Relaxed structures from a DFT study of an adlayer of atomic N on Si-terminated CoSi2(111)

They can include metastable forms and reference structures, such as a clean host or a free molecule. Learned potentials proposed many of the starting structures, and made any amorphous part.

A slab (Co36NSi72), relaxed in rev-vdW-DF2 with the first 54 atoms held:
109
Lattice="11.3475 0 0 -5.6737 9.8272 0 0 0 25" pbc="T T F"
Si 0 2.184 6
Si 3.783 2.184 6
Si 7.565 2.184 6
Si -1.891 5.46 6
Si 1.891 5.46 6
Si 5.674 5.46 6
Si -3.782 8.735 6
Si 0 8.735 6
Si 3.783 8.735 6
Co 1.891 1.092 6.772
Co 5.674 1.092 6.772
Co 9.456 1.092 6.772
Co 0 4.368 6.772
Co 3.783 4.368 6.772
Co 7.565 4.368 6.772
Co -1.891 7.643 6.772
Co 1.891 7.643 6.772
Co 5.674 7.643 6.772
Si 0 0 7.544
Si 3.783 0 7.544
Si 7.565 0 7.544
Si -1.891 3.276 7.544
Si 1.891 3.276 7.544
Si 5.674 3.276 7.544
Si -3.783 6.552 7.544
Si 0 6.552 7.544
Si 3.783 6.552 7.544
Si 1.891 1.092 9.088
Si 5.674 1.092 9.088
Si 9.456 1.092 9.088
Si 0 4.368 9.088
Si 3.783 4.368 9.088
Si 7.565 4.368 9.088
Si -1.891 7.643 9.088
Si 1.891 7.643 9.088
Si 5.674 7.643 9.088
Co 0 0 9.861
Co 3.783 0 9.861
Co 7.565 0 9.861
Co -1.891 3.276 9.861
Co 1.891 3.276 9.861
Co 5.674 3.276 9.861
Co -3.783 6.552 9.861
Co 0 6.552 9.861
Co 3.783 6.552 9.861
Si 0 2.184 10.633
Si 3.783 2.184 10.633
Si 7.565 2.184 10.633
Si -1.891 5.46 10.633
Si 1.891 5.46 10.633
Si 5.674 5.46 10.633
Si -3.782 8.735 10.633
Si 0 8.735 10.633
Si 3.783 8.735 10.633
Si -1.864 3.254 12.193
Si 1.908 3.253 12.189
Si 5.697 3.278 12.195
Si -3.76 6.542 12.187
Si 0.015 6.531 12.178
Si 3.799 6.558 12.191
Si -5.657 9.812 12.173
Si -1.882 9.812 12.186
Si 1.917 9.814 12.19
Co 3.8 2.171 12.937
Co 7.587 2.173 12.943
Co -1.87 5.44 12.929
Co 1.904 5.439 12.928
Co 5.689 5.473 12.949
Co -3.777 8.721 12.949
Co 0.012 8.721 12.923
Co 0.022 2.155 12.958
Co 3.803 8.739 12.989
Si 1.91 1.079 13.731
Si 5.695 1.076 13.699
Si 9.466 1.096 13.732
Si 0.01 4.346 13.717
Si 3.797 4.366 13.7
Si 7.577 4.367 13.709
Si -1.874 7.623 13.695
Si 1.871 7.614 13.682
Si 5.682 7.643 13.749
Si 3.83 2.192 15.235
Si 1.887 5.446 15.237
Si -1.87 5.451 15.233
Si -3.716 8.736 15.224
Si 0.004 8.718 15.225
Si 3.7 8.662 15.247
Si 0.061 2.179 15.265
Si 7.605 2.178 15.257
Si 5.693 5.515 15.271
Co 5.699 1.108 15.999
Co 0.008 4.341 16.033
Co 3.819 4.364 15.997
Co 7.567 4.38 16.007
Co -1.878 7.627 16.004
Co 1.883 7.625 16.011
Co 1.978 1.133 16.055
Co 9.481 1.091 16.063
Co 5.676 7.69 16.12
N 4.742 9.378 16.543
Si 1.945 3.335 16.679
Si 5.694 3.286 16.685
Si 9.427 3.293 16.653
Si -3.767 6.548 16.688
Si -0.001 6.535 16.705
Si 3.732 6.483 16.69
Si -1.805 9.807 16.673
Si 1.797 9.791 16.682
Si -5.045 9.678 17.176

A slab (Co36NSi72), relaxed in rev-vdW-DF2 with the first 54 atoms held:
109
Lattice="11.3475 0 0 -5.6737 9.8272 0 0 0 25" pbc="T T F"
Si 0 2.184 6
Si 3.783 2.184 6
Si 7.565 2.184 6
Si -1.891 5.46 6
Si 1.891 5.46 6
Si 5.674 5.46 6
Si -3.782 8.735 6
Si 0 8.735 6
Si 3.783 8.735 6
Co 1.891 1.092 6.772
Co 5.674 1.092 6.772
Co 9.456 1.092 6.772
Co 0 4.368 6.772
Co 3.783 4.368 6.772
Co 7.565 4.368 6.772
Co -1.891 7.643 6.772
Co 1.891 7.643 6.772
Co 5.674 7.643 6.772
Si 0 0 7.544
Si 3.783 0 7.544
Si 7.565 0 7.544
Si -1.891 3.276 7.544
Si 1.891 3.276 7.544
Si 5.674 3.276 7.544
Si -3.783 6.552 7.544
Si 0 6.552 7.544
Si 3.783 6.552 7.544
Si 1.891 1.092 9.088
Si 5.674 1.092 9.088
Si 9.456 1.092 9.088
Si 0 4.368 9.088
Si 3.783 4.368 9.088
Si 7.565 4.368 9.088
Si -1.891 7.643 9.088
Si 1.891 7.643 9.088
Si 5.674 7.643 9.088
Co 0 0 9.861
Co 3.783 0 9.861
Co 7.565 0 9.861
Co -1.891 3.276 9.861
Co 1.891 3.276 9.861
Co 5.674 3.276 9.861
Co -3.783 6.552 9.861
Co 0 6.552 9.861
Co 3.783 6.552 9.861
Si 0 2.184 10.633
Si 3.783 2.184 10.633
Si 7.565 2.184 10.633
Si -1.891 5.46 10.633
Si 1.891 5.46 10.633
Si 5.674 5.46 10.633
Si -3.782 8.735 10.633
Si 0 8.735 10.633
Si 3.783 8.735 10.633
Si -1.833 3.254 12.201
Si 1.89 3.258 12.197
Si 5.702 3.255 12.192
Si -3.746 6.534 12.188
Si 0.031 6.542 12.19
Si 3.807 6.538 12.189
Si -5.642 9.814 12.193
Si -1.868 9.814 12.181
Si 1.928 9.815 12.183
Co 3.776 2.17 12.92
Co 7.619 2.169 12.925
Co -1.854 5.448 12.945
Co 1.909 5.449 12.943
Co 5.699 5.448 12.93
Co -3.753 8.726 12.935
Co 0.025 8.729 12.928
Co 3.809 8.73 12.935
Co 0.028 2.139 13.012
Si 5.694 1.107 13.668
Si 0.023 4.347 13.73
Si 3.795 4.353 13.7
Si 7.596 4.354 13.7
Si -1.873 7.633 13.713
Si 1.918 7.636 13.707
Si 5.694 7.638 13.704
Si 1.928 1.06 13.784
Si 9.464 1.065 13.783
Si 3.797 2.189 15.223
Si 7.6 2.175 15.237
Si 5.701 5.479 15.236
Si -3.784 8.687 15.228
Si 0.025 8.724 15.193
Si 3.835 8.693 15.236
Si 0.036 2.083 15.343
Si -1.844 5.469 15.267
Si 1.904 5.468 15.261
Co 5.687 1.215 15.944
Co 0.031 4.308 16.031
Co 3.779 4.36 16.001
Co 7.622 4.36 16
Co 5.702 7.633 16.019
Co -1.86 7.684 16.034
Co 1.908 7.679 16.02
Co 9.373 0.999 16.146
Co 2.061 0.979 16.154
Si 5.701 3.406 16.611
Si 1.923 3.236 16.708
Si 9.469 3.244 16.699
Si -3.748 6.527 16.698
Si 0.023 6.526 16.7
Si 3.789 6.532 16.7
Si -5.649 9.81 16.769
Si 1.671 9.719 17.045
Si -1.585 9.697 17.1
N 5.721 0.314 17.636

A slab (Co36N4Si72), relaxed in rev-vdW-DF2 with the first 54 atoms held:
112
Lattice="11.3475 0 0 -5.6737 9.8272 0 0 0 25" pbc="T T F"
Si 0 2.184 6
Si 3.783 2.184 6
Si 7.565 2.184 6
Si -1.891 5.46 6
Si 1.891 5.46 6
Si 5.674 5.46 6
Si -3.782 8.735 6
Si 0 8.735 6
Si 3.783 8.735 6
Co 1.891 1.092 6.772
Co 5.674 1.092 6.772
Co 9.456 1.092 6.772
Co 0 4.368 6.772
Co 3.783 4.368 6.772
Co 7.565 4.368 6.772
Co -1.891 7.643 6.772
Co 1.891 7.643 6.772
Co 5.674 7.643 6.772
Si 0 0 7.544
Si 3.783 0 7.544
Si 7.565 0 7.544
Si -1.891 3.276 7.544
Si 1.891 3.276 7.544
Si 5.674 3.276 7.544
Si -3.783 6.552 7.544
Si 0 6.552 7.544
Si 3.783 6.552 7.544
Si 1.891 1.092 9.088
Si 5.674 1.092 9.088
Si 9.456 1.092 9.088
Si 0 4.368 9.088
Si 3.783 4.368 9.088
Si 7.565 4.368 9.088
Si -1.891 7.643 9.088
Si 1.891 7.643 9.088
Si 5.674 7.643 9.088
Co 0 0 9.861
Co 3.783 0 9.861
Co 7.565 0 9.861
Co -1.891 3.276 9.861
Co 1.891 3.276 9.861
Co 5.674 3.276 9.861
Co -3.783 6.552 9.861
Co 0 6.552 9.861
Co 3.783 6.552 9.861
Si 0 2.184 10.633
Si 3.783 2.184 10.633
Si 7.565 2.184 10.633
Si -1.891 5.46 10.633
Si 1.891 5.46 10.633
Si 5.674 5.46 10.633
Si -3.782 8.735 10.633
Si 0 8.735 10.633
Si 3.783 8.735 10.633
Si 0.029 0.003 12.174
Si 3.787 0.014 12.186
Si -1.878 3.252 12.19
Si 1.931 3.26 12.197
Si 5.694 3.28 12.2
Si 0.036 6.547 12.184
Si 3.808 6.538 12.169
Si 7.568 6.534 12.186
Si 1.915 9.818 12.168
Co 0.031 2.181 12.943
Co 1.931 5.444 12.942
Co -1.861 5.453 12.916
Co -3.775 8.731 12.939
Co 3.819 8.728 12.913
Co 0.004 8.753 12.91
Co 3.818 2.187 12.986
Co 7.567 2.152 12.98
Co 5.673 5.461 13.012
Si 1.909 1.084 13.738
Si 9.48 1.102 13.695
Si 0.035 4.362 13.71
Si 7.606 4.352 13.682
Si -1.885 7.645 13.68
Si 5.701 7.644 13.729
Si 1.897 7.651 13.666
Si 5.691 1.085 13.763
Si 3.802 4.361 13.782
Si 3.848 8.765 15.13
Si -1.863 5.454 15.203
Si 1.933 5.49 15.247
Si -3.781 8.715 15.242
Si -0.043 8.723 15.187
Si 0.029 2.144 15.254
Si 3.839 2.145 15.312
Si 7.621 2.158 15.309
Si 5.766 5.419 15.311
Co 1.805 7.631 15.917
Co 9.484 1.13 16.006
Co 7.601 4.323 16.012
Co 0.082 4.366 16.022
Co -1.879 7.649 15.984
Co 5.776 0.991 16.12
Co 1.901 1.065 16.057
Co 3.81 4.327 16.113
Co 5.714 7.651 16.075
Si -0.062 6.524 16.628
Si 1.921 3.224 16.671
Si 5.736 3.229 16.689
Si -1.812 3.401 16.657
Si -3.669 6.509 16.672
Si -1.894 9.823 16.684
N 7.561 0.855 16.775
N 4.802 5.919 16.798
Si 3.625 7.119 16.927
Si -5.584 9.806 16.908
Si 2.888 9.614 17.666
N 10.09 0.531 17.857
N 2.607 7.981 17.994

A slab (Co36N4Si72), relaxed in rev-vdW-DF2 with the first 54 atoms held:
112
Lattice="11.3475 0 0 -5.6737 9.8272 0 0 0 25" pbc="T T F"
Si 0 2.184 6
Si 3.783 2.184 6
Si 7.565 2.184 6
Si -1.891 5.46 6
Si 1.891 5.46 6
Si 5.674 5.46 6
Si -3.782 8.735 6
Si 0 8.735 6
Si 3.783 8.735 6
Co 1.891 1.092 6.772
Co 5.674 1.092 6.772
Co 9.456 1.092 6.772
Co 0 4.368 6.772
Co 3.783 4.368 6.772
Co 7.565 4.368 6.772
Co -1.891 7.643 6.772
Co 1.891 7.643 6.772
Co 5.674 7.643 6.772
Si 0 0 7.544
Si 3.783 0 7.544
Si 7.565 0 7.544
Si -1.891 3.276 7.544
Si 1.891 3.276 7.544
Si 5.674 3.276 7.544
Si -3.783 6.552 7.544
Si 0 6.552 7.544
Si 3.783 6.552 7.544
Si 1.891 1.092 9.088
Si 5.674 1.092 9.088
Si 9.456 1.092 9.088
Si 0 4.368 9.088
Si 3.783 4.368 9.088
Si 7.565 4.368 9.088
Si -1.891 7.643 9.088
Si 1.891 7.643 9.088
Si 5.674 7.643 9.088
Co 0 0 9.861
Co 3.783 0 9.861
Co 7.565 0 9.861
Co -1.891 3.276 9.861
Co 1.891 3.276 9.861
Co 5.674 3.276 9.861
Co -3.783 6.552 9.861
Co 0 6.552 9.861
Co 3.783 6.552 9.861
Si 0 2.184 10.633
Si 3.783 2.184 10.633
Si 7.565 2.184 10.633
Si -1.891 5.46 10.633
Si 1.891 5.46 10.633
Si 5.674 5.46 10.633
Si -3.782 8.735 10.633
Si 0 8.735 10.633
Si 3.783 8.735 10.633
Si 7.565 0.033 12.166
Si 5.703 3.242 12.186
Si 1.891 3.251 12.197
Si 9.457 3.26 12.178
Si -3.758 6.533 12.167
Si 3.783 6.532 12.188
Si 0.013 6.552 12.18
Si -1.864 9.821 12.183
Si 5.676 9.805 12.156
Co 3.809 2.168 12.943
Co 5.701 5.422 12.929
Co -1.869 5.453 12.944
Co -3.768 8.734 12.914
Co 3.763 8.757 12.937
Co -0.014 2.135 12.956
Co 1.876 5.444 12.958
Co 0.033 8.752 12.964
Co 7.575 2.199 13.06
Si 5.696 7.605 13.637
Si 1.903 1.095 13.704
Si 9.45 1.111 13.747
Si 0.003 4.316 13.746
Si 3.783 4.362 13.697
Si 1.857 7.608 13.748
Si -1.858 7.664 13.693
Si 5.675 1.097 13.769
Si 7.589 4.424 13.764
Si 3.788 8.486 15.095
Si 5.723 5.414 15.244
Si -1.853 5.525 15.186
Si -3.754 8.717 15.163
Si -0.059 2.132 15.285
Si 3.793 2.12 15.258
Si 7.561 2.358 15.316
Si 1.795 5.44 15.29
Si 0.044 8.769 15.294
Co 5.603 7.551 15.913
Co 1.809 1.021 16.019
Co 3.762 4.329 15.99
Co -1.86 7.673 15.993
Co 5.727 1.135 16.106
Co -0.056 4.236 16.072
Co 7.679 4.512 16.215
Co 1.934 7.66 16.153
Co 9.413 2.193 16.63
Si 1.953 3.191 16.618
Si 3.736 6.424 16.642
Si 3.774 0.043 16.671
N 7.621 1.179 16.678
Si 5.641 3.379 16.737
Si -0.03 6.557 16.891
Si -3.748 6.867 17.02
Si 2.753 9.558 17.108
Si -5.385 9.594 17.168
N 10.016 0.414 17.416
Si -1.85 4.209 17.602
N 6.366 7.955 17.676
N -0.437 5.167 17.857

A slab (Co36N4Si72), relaxed in rev-vdW-DF2 with the first 54 atoms held:
112
Lattice="11.3475 0 0 -5.6737 9.8272 0 0 0 25" pbc="T T F"
Si 0 2.184 6
Si 3.783 2.184 6
Si 7.565 2.184 6
Si -1.891 5.46 6
Si 1.891 5.46 6
Si 5.674 5.46 6
Si -3.782 8.735 6
Si 0 8.735 6
Si 3.783 8.735 6
Co 1.891 1.092 6.772
Co 5.674 1.092 6.772
Co 9.456 1.092 6.772
Co 0 4.368 6.772
Co 3.783 4.368 6.772
Co 7.565 4.368 6.772
Co -1.891 7.643 6.772
Co 1.891 7.643 6.772
Co 5.674 7.643 6.772
Si 0 0 7.544
Si 3.783 0 7.544
Si 7.565 0 7.544
Si -1.891 3.276 7.544
Si 1.891 3.276 7.544
Si 5.674 3.276 7.544
Si -3.783 6.552 7.544
Si 0 6.552 7.544
Si 3.783 6.552 7.544
Si 1.891 1.092 9.088
Si 5.674 1.092 9.088
Si 9.456 1.092 9.088
Si 0 4.368 9.088
Si 3.783 4.368 9.088
Si 7.565 4.368 9.088
Si -1.891 7.643 9.088
Si 1.891 7.643 9.088
Si 5.674 7.643 9.088
Co 0 0 9.861
Co 3.783 0 9.861
Co 7.565 0 9.861
Co -1.891 3.276 9.861
Co 1.891 3.276 9.861
Co 5.674 3.276 9.861
Co -3.783 6.552 9.861
Co 0 6.552 9.861
Co 3.783 6.552 9.861
Si 0 2.184 10.633
Si 3.783 2.184 10.633
Si 7.565 2.184 10.633
Si -1.891 5.46 10.633
Si 1.891 5.46 10.633
Si 5.674 5.46 10.633
Si -3.782 8.735 10.633
Si 0 8.735 10.633
Si 3.783 8.735 10.633
Si 9.377 3.232 12.148
Si 3.837 0.025 12.2
Si 7.587 0.014 12.187
Si 1.954 3.237 12.167
Si 5.678 3.267 12.181
Si 3.754 6.519 12.194
Si 0.037 6.609 12.152
Si 7.511 6.594 12.168
Si -5.658 9.799 12.173
Co -1.961 5.529 12.848
Co 0.001 2.148 12.915
Co 3.787 8.726 12.946
Co 7.533 2.183 13.022
Co 5.659 5.447 12.961
Co 0.058 8.74 12.985
Co -3.74 8.764 12.953
Co 3.802 2.189 13.063
Co 1.869 5.409 13.084
Si -0.117 4.363 13.221
Si 1.874 1.088 13.746
Si 7.581 4.408 13.712
Si -1.841 7.675 13.727
Si 5.699 7.654 13.69
Si 5.687 1.077 13.796
Si 9.446 1.101 13.751
Si 3.834 4.351 13.803
Si 1.938 7.651 13.813
Si -1.73 5.507 15.104
Si 0.032 2.079 15.219
Si 5.803 5.503 15.243
Si -3.642 8.747 15.243
Si 3.884 8.738 15.212
Si 7.656 2.306 15.332
Co 0.33 4.408 15.287
Si 2.217 5.569 15.342
Si 0.164 8.759 15.308
Si 3.752 2.094 15.365
Co 7.82 4.457 16.05
Co 5.808 7.682 15.989
Co 5.748 1.052 16.092
Co 9.498 1.238 16.081
Co -1.645 7.571 16.073
Co 1.854 1.108 16.154
Co 3.92 4.382 16.214
Co 2.037 7.619 16.221
Si -1.434 3.548 16.64
N 7.55 1.095 16.712
N 4.822 2.654 16.712
Si -3.657 6.651 16.665
Si -1.924 9.744 16.716
Si 0.166 6.231 16.792
Si 3.998 6.586 16.791
Si 1.707 3.379 16.856
Si 5.66 9.747 16.974
Si 6.03 3.81 17.09
N 0.124 4.38 17.29
Si 2.653 9.474 17.358
N 9.884 0.326 17.833

A slab (Co36N4Si72), relaxed in rev-vdW-DF2 with the first 54 atoms held:
112
Lattice="11.3475 0 0 -5.6737 9.8272 0 0 0 25" pbc="T T F"
Si 0 2.184 6
Si 3.783 2.184 6
Si 7.565 2.184 6
Si -1.891 5.46 6
Si 1.891 5.46 6
Si 5.674 5.46 6
Si -3.782 8.735 6
Si 0 8.735 6
Si 3.783 8.735 6
Co 1.891 1.092 6.772
Co 5.674 1.092 6.772
Co 9.456 1.092 6.772
Co 0 4.368 6.772
Co 3.783 4.368 6.772
Co 7.565 4.368 6.772
Co -1.891 7.643 6.772
Co 1.891 7.643 6.772
Co 5.674 7.643 6.772
Si 0 0 7.544
Si 3.783 0 7.544
Si 7.565 0 7.544
Si -1.891 3.276 7.544
Si 1.891 3.276 7.544
Si 5.674 3.276 7.544
Si -3.783 6.552 7.544
Si 0 6.552 7.544
Si 3.783 6.552 7.544
Si 1.891 1.092 9.088
Si 5.674 1.092 9.088
Si 9.456 1.092 9.088
Si 0 4.368 9.088
Si 3.783 4.368 9.088
Si 7.565 4.368 9.088
Si -1.891 7.643 9.088
Si 1.891 7.643 9.088
Si 5.674 7.643 9.088
Co 0 0 9.861
Co 3.783 0 9.861
Co 7.565 0 9.861
Co -1.891 3.276 9.861
Co 1.891 3.276 9.861
Co 5.674 3.276 9.861
Co -3.783 6.552 9.861
Co 0 6.552 9.861
Co 3.783 6.552 9.861
Si 0 2.184 10.633
Si 3.783 2.184 10.633
Si 7.565 2.184 10.633
Si -1.891 5.46 10.633
Si 1.891 5.46 10.633
Si 5.674 5.46 10.633
Si -3.782 8.735 10.633
Si 0 8.735 10.633
Si 3.783 8.735 10.633
Si 7.573 0 12.148
Si 3.8 6.557 12.146
Si 0.033 0.002 12.184
Si 1.903 3.272 12.194
Si 5.69 3.27 12.188
Si 9.449 3.25 12.177
Si 0.003 6.537 12.155
Si 7.552 6.536 12.179
Si -1.872 9.817 12.187
Co -1.891 5.448 12.926
Co 1.906 5.474 12.944
Co 3.806 8.75 12.943
Co 7.566 2.144 13.005
Co 0 2.187 12.966
Co 3.804 2.181 12.954
Co 5.641 5.467 12.998
Co -3.756 8.716 12.973
Co 0.013 8.715 12.962
Si 1.908 7.65 13.617
Si 1.892 1.093 13.704
Si 5.661 1.067 13.744
Si 9.475 1.124 13.737
Si 0.001 4.359 13.716
Si 3.769 4.352 13.742
Si 7.555 4.357 13.656
Si -1.893 7.619 13.732
Si 5.707 7.642 13.721
Si -1.953 5.387 15.162
Si 1.809 5.494 15.182
Si -0.007 8.621 15.213
Si 3.892 8.809 15.152
Si -0.034 2.236 15.304
Si 3.808 2.172 15.272
Si 7.526 2.196 15.294
Si 5.686 5.43 15.293
Si -3.74 8.667 15.302
Co 1.897 1.067 15.992
Co 7.503 4.323 15.978
Co 5.679 0.991 16.078
Co 9.463 1.137 16.115
Co 3.715 4.41 16.07
Co 0.023 4.481 16.056
Co -1.775 7.497 16.117
Co 5.697 7.631 16.078
Si 1.911 3.202 16.631
Co 0.788 6.959 16.62
Si 3.264 6.968 16.552
Si 1.969 9.179 16.552
Si 0.037 0.02 16.67
Si 5.63 3.239 16.68
N 4.675 6.016 16.745
Si -3.715 6.488 16.679
Si -1.923 9.792 16.67
N 7.553 1.052 16.766
Si 9.403 3.365 16.836
N 2.229 7.844 17.633
Si -0.909 6.04 17.682
N -0.964 4.338 17.874

A slab (Co36N6Si72), relaxed in rev-vdW-DF2 with the first 54 atoms held:
114
Lattice="11.3475 0 0 -5.6737 9.8272 0 0 0 25" pbc="T T F"
Si 0 2.184 6
Si 3.783 2.184 6
Si 7.565 2.184 6
Si -1.891 5.46 6
Si 1.891 5.46 6
Si 5.674 5.46 6
Si -3.782 8.735 6
Si 0 8.735 6
Si 3.783 8.735 6
Co 1.891 1.092 6.772
Co 5.674 1.092 6.772
Co 9.456 1.092 6.772
Co 0 4.368 6.772
Co 3.783 4.368 6.772
Co 7.565 4.368 6.772
Co -1.891 7.643 6.772
Co 1.891 7.643 6.772
Co 5.674 7.643 6.772
Si 0 0 7.544
Si 3.783 0 7.544
Si 7.565 0 7.544
Si -1.891 3.276 7.544
Si 1.891 3.276 7.544
Si 5.674 3.276 7.544
Si -3.783 6.552 7.544
Si 0 6.552 7.544
Si 3.783 6.552 7.544
Si 1.891 1.092 9.088
Si 5.674 1.092 9.088
Si 9.456 1.092 9.088
Si 0 4.368 9.088
Si 3.783 4.368 9.088
Si 7.565 4.368 9.088
Si -1.891 7.643 9.088
Si 1.891 7.643 9.088
Si 5.674 7.643 9.088
Co 0 0 9.861
Co 3.783 0 9.861
Co 7.565 0 9.861
Co -1.891 3.276 9.861
Co 1.891 3.276 9.861
Co 5.674 3.276 9.861
Co -3.783 6.552 9.861
Co 0 6.552 9.861
Co 3.783 6.552 9.861
Si 0 2.184 10.633
Si 3.783 2.184 10.633
Si 7.565 2.184 10.633
Si -1.891 5.46 10.633
Si 1.891 5.46 10.633
Si 5.674 5.46 10.633
Si -3.782 8.735 10.633
Si 0 8.735 10.633
Si 3.783 8.735 10.633
Si 7.572 0.003 12.159
Si 1.948 3.246 12.227
Si -1.882 3.273 12.179
Si 5.656 3.253 12.181
Si -3.773 6.544 12.168
Si 0.018 6.524 12.19
Si 3.794 6.547 12.176
Si -5.653 9.822 12.166
Si -1.857 9.82 12.169
Co 0.004 2.177 12.937
Co 7.57 2.197 12.938
Co 5.675 5.451 12.946
Co -3.744 8.743 12.915
Co 0.029 8.717 12.935
Co 3.784 8.748 12.915
Co -1.904 5.44 12.959
Co 1.921 5.465 12.986
Co 3.834 2.105 13.121
Si 9.455 1.095 13.706
Si 0.01 4.354 13.709
Si 3.799 4.363 13.738
Si 7.545 4.389 13.73
Si -1.875 7.636 13.676
Si 5.688 7.643 13.673
Si 5.757 1.038 13.767
Si 1.84 1.079 13.776
Si 1.919 7.649 13.773
Si 3.883 8.703 15.133
Si 7.579 2.283 15.164
Si 5.698 5.513 15.238
Si 0.036 8.65 15.197
Si -3.769 8.705 15.156
Si -0.141 2.129 15.263
Si -1.93 5.47 15.256
Si 1.905 5.53 15.309
Si 3.635 2.084 15.387
Co 3.804 4.312 16.044
Co -0.029 4.362 16.009
Co -1.863 7.697 15.993
Co 5.682 7.689 15.977
Co 1.662 1.027 16.119
Co 9.206 1.03 16.062
Co 7.454 4.33 16.105
Co 1.897 7.785 16.18
Co 6.564 0.632 16.267
Si 1.843 3.3 16.636
N 4.768 1.277 16.719
Si 9.425 3.312 16.697
Si -0.042 6.525 16.674
Si 3.861 6.445 16.814
Si 5.49 3.038 16.895
Si -3.694 6.545 16.866
Si -2.082 9.686 17.053
N 7.962 0.155 17.291
N 6.521 7.435 17.816
N 2.154 0.276 17.916
N 2.994 7.428 17.909
Si 3.552 9.038 17.97
Si -4.931 9.13 18.022
N 4.942 9.728 18.536

A slab (Co36N6Si72), relaxed in rev-vdW-DF2 with the first 54 atoms held:
114
Lattice="11.3475 0 0 -5.6737 9.8272 0 0 0 25" pbc="T T F"
Si 0 2.184 6
Si 3.783 2.184 6
Si 7.565 2.184 6
Si -1.891 5.46 6
Si 1.891 5.46 6
Si 5.674 5.46 6
Si -3.782 8.735 6
Si 0 8.735 6
Si 3.783 8.735 6
Co 1.891 1.092 6.772
Co 5.674 1.092 6.772
Co 9.456 1.092 6.772
Co 0 4.368 6.772
Co 3.783 4.368 6.772
Co 7.565 4.368 6.772
Co -1.891 7.643 6.772
Co 1.891 7.643 6.772
Co 5.674 7.643 6.772
Si 0 0 7.544
Si 3.783 0 7.544
Si 7.565 0 7.544
Si -1.891 3.276 7.544
Si 1.891 3.276 7.544
Si 5.674 3.276 7.544
Si -3.783 6.552 7.544
Si 0 6.552 7.544
Si 3.783 6.552 7.544
Si 1.891 1.092 9.088
Si 5.674 1.092 9.088
Si 9.456 1.092 9.088
Si 0 4.368 9.088
Si 3.783 4.368 9.088
Si 7.565 4.368 9.088
Si -1.891 7.643 9.088
Si 1.891 7.643 9.088
Si 5.674 7.643 9.088
Co 0 0 9.861
Co 3.783 0 9.861
Co 7.565 0 9.861
Co -1.891 3.276 9.861
Co 1.891 3.276 9.861
Co 5.674 3.276 9.861
Co -3.783 6.552 9.861
Co 0 6.552 9.861
Co 3.783 6.552 9.861
Si 0 2.184 10.633
Si 3.783 2.184 10.633
Si 7.565 2.184 10.633
Si -1.891 5.46 10.633
Si 1.891 5.46 10.633
Si 5.674 5.46 10.633
Si -3.782 8.735 10.633
Si 0 8.735 10.633
Si 3.783 8.735 10.633
Si 3.769 0.036 12.161
Si 7.586 0.046 12.19
Si 5.733 3.225 12.217
Si 9.361 3.175 12.196
Si 2.011 3.254 12.155
Si 3.779 6.519 12.192
Si 7.572 6.533 12.172
Si 0.016 6.63 12.152
Si 5.694 9.725 12.158
Co 0.047 2.053 12.802
Co 3.783 8.729 12.948
Co -0.016 8.797 12.936
Co 5.683 5.417 12.955
Co -1.859 5.46 12.972
Co -3.758 8.715 12.963
Co 3.819 2.189 13.087
Co 1.863 5.494 13.053
Si 0.005 4.221 13.153
Co 7.601 2.115 13.388
Si 5.692 7.595 13.727
Si -1.904 7.659 13.721
Si 1.904 1.068 13.76
Si 5.659 1.102 13.757
Si 9.583 1.074 13.84
Si 3.792 4.393 13.846
Si 7.561 4.374 13.752
Si 1.887 7.743 13.753
Si 0.146 2.451 15.01
Si -0.088 8.66 15.125
Co 0.09 4.745 15.206
Si -2.042 5.574 15.229
Si 3.942 8.748 15.195
Si -3.796 8.765 15.232
Si 5.73 5.436 15.276
Si 2.093 5.785 15.307
Si 3.614 2.281 15.411
Si 7.872 1.858 15.77
Co 10.086 1.175 16.115
Co 1.707 1.277 16.098
Co 7.681 4.2 16.073
Co 5.74 7.616 16.068
Co 1.733 7.848 16.142
Co 3.73 4.592 16.22
Co -1.883 7.663 16.158
N 5.038 1.848 16.369
Si -1.446 3.515 16.629
Si 1.626 3.664 16.722
Si 5.671 3.434 16.824
Si -0.064 6.398 16.818
Si 7.571 6.489 16.781
Co 5.491 0.102 16.891
N 7.342 0.6 16.958
Si 3.864 6.766 17.049
N 0.026 4.558 17.23
Si -2.449 9.601 17.202
Si -5.415 9.425 17.469
Si 3.022 9.516 17.566
N 1.77 0.31 17.926
N 2.747 7.847 17.854
N 10.169 0.391 18.012
